Relaxed structures: Pa-3 CoS2(100) on P-4m2 AlGaAs2(001) [zincblende (100)]

1 cell of CoS2(100) on 2 of AlGaAs2(001), with [001] along [110]; the film is strained by +2.7% and +2.7% in the plane and −2.9% along its normal. The learned potential PET-MAD placed the film on the substrate, for up to three pairs of terminations. DFT then relaxed up to 6 Å on each side of the interface, with the rest of the substrate held and the rest of the film rigid, and the same atoms of each slab alone.

The interface (8 Al, 16 As, 10 Co, 8 Ga and 20 S atoms), relaxed in r2SCAN+rVV10:
62
Lattice="3.9959 3.9959 0 -3.9959 3.9959 0 0 0 48" pbc="T T F"
Ga 0 0 6.961
As -0.003 2.283 7.01
As 0 5.709 7.013
Al -1.999 5.991 8.505
Al 1.997 5.99 8.507
As -2.003 3.994 9.943
As 2.004 3.992 9.942
Ga 0 0 11.356
Ga 0 3.996 11.356
As 0 1.998 12.777
As 0 5.994 12.777
Al -1.998 1.998 14.192
Al 1.998 1.998 14.192
As -1.998 3.996 15.607
As 1.998 3.996 15.607
Ga 0 0 17.028
Ga 0 3.996 17.028
As 0 1.998 18.449
As 0 5.994 18.449
Al -1.998 1.998 19.863
Al 1.998 1.998 19.863
As -1.998 3.996 21.279
As 1.998 3.996 21.279
Ga -0.013 0.019 22.71
Ga 0.002 3.997 22.699
As -0.027 2.019 24.145
As -0.072 5.997 24.114
Al 1.918 6.049 25.513
Al 1.961 2.006 25.611
As 2.279 4.092 26.916
As -2.199 3.97 27.08
Ga 0.061 3.814 27.61
S 0.305 1.856 29.129
S -0.557 6.656 29.107
Co -2.659 3.811 29.658
Co 1.465 3.779 29.708
S -1.486 1.838 30.226
S -0.578 4.924 30.303
S 1.387 2.929 31.849
S -3.483 3.803 31.795
Co -0.622 1.803 32.413
Co -0.622 5.787 32.439
S -1.762 3.801 33.008
S 1.375 4.668 33.019
S 0.242 1.803 34.544
S -0.634 6.676 34.544
Co -2.632 3.801 35.13
Co 1.363 3.801 35.13
S -1.511 1.803 35.716
S -0.634 4.923 35.716
S 1.364 2.925 37.216
S -3.509 3.801 37.216
Co -0.634 1.803 37.801
Co -0.634 5.799 37.801
S -1.756 3.801 38.388
S 1.363 4.678 38.388
S 0.242 1.803 39.887
S -0.634 6.676 39.887
Co -2.632 3.801 40.473
Co 1.363 3.801 40.473
S -1.511 1.803 41.059
S -0.634 4.923 41.059

The strained slab of Pa-3 CoS2(100) alone (10 Co and 20 S atoms), relaxed in r2SCAN+rVV10:
30
Lattice="3.9959 3.9959 0 -3.9959 3.9959 0 0 0 25.6" pbc="T T F"
S 0.303 1.862 6.751
S -0.624 6.785 6.753
Co 1.382 3.771 7.447
Co -2.711 3.869 7.447
S -1.514 1.835 7.85
S -0.651 4.968 7.851
S 1.342 2.941 9.533
S -3.541 3.828 9.533
Co -0.672 1.82 10.096
Co -0.666 5.81 10.097
S -1.794 3.814 10.688
S 1.329 4.688 10.688
S 0.216 1.826 12.214
S -0.66 6.698 12.214
Co -2.658 3.824 12.8
Co 1.338 3.824 12.8
S -1.537 1.826 13.386
S -0.66 4.945 13.386
S 1.338 2.947 14.886
S -3.535 3.824 14.886
Co -0.66 1.826 15.472
Co -0.66 5.822 15.472
S -1.782 3.824 16.057
S 1.338 4.7 16.057
S 0.216 1.826 17.557
S -0.66 6.698 17.557
Co -2.658 3.824 18.143
Co 1.338 3.824 18.143
S -1.537 1.826 18.729
S -0.66 4.945 18.729
